Relaxed crystal structures

Y5Ni6 (Cmmm), relaxed in r2SCAN:
{"group": "Cmmm", "cell": {"a": 3.973, "b": 27.6, "c": 3.874}, "sites": [["Y", "2a", 0, 0, 0], ["Y", "4i", 0, 0.3863, 0], ["Y", "4j", 0, 0.1966, 0.5], ["Ni", "4i", 0, 0.2756, 0], ["Ni", "4j", 0, 0.087, 0.5], ["Ni", "4j", 0, 0.4589, 0.5]]}

Ni4GaSi7 (R3m), relaxed in r2SCAN:
{"group": "R3m", "cell": {"a": 3.817, "c": 37.46}, "sites": [["Ni", "3a", 0, 0, 0], ["Ni", "3a", 0, 0, 0.7542], ["Ni", "3a", 0, 0, 0.5025], ["Ni", "3a", 0, 0, 0.2514], ["Ga", "3a", 0, 0, 0.6898], ["Si", "3a", 0, 0, 0.0644], ["Si", "3a", 0, 0, 0.4398], ["Si", "3a", 0, 0, 0.8152], ["Si", "3a", 0, 0, 0.1895], ["Si", "3a", 0, 0, 0.5647], ["Si", "3a", 0, 0, 0.9395], ["Si", "3a", 0, 0, 0.3142]]}

Ni2GaSi3 (R3m), relaxed in r2SCAN:
{"group": "R3m", "cell": {"a": 3.835, "c": 18.804}, "sites": [["Ni", "3a", 0, 0, 0], ["Ni", "3a", 0, 0, 0.506], ["Ga", "3a", 0, 0, 0.3783], ["Si", "3a", 0, 0, 0.1283], ["Si", "3a", 0, 0, 0.8785], ["Si", "3a", 0, 0, 0.6287]]}
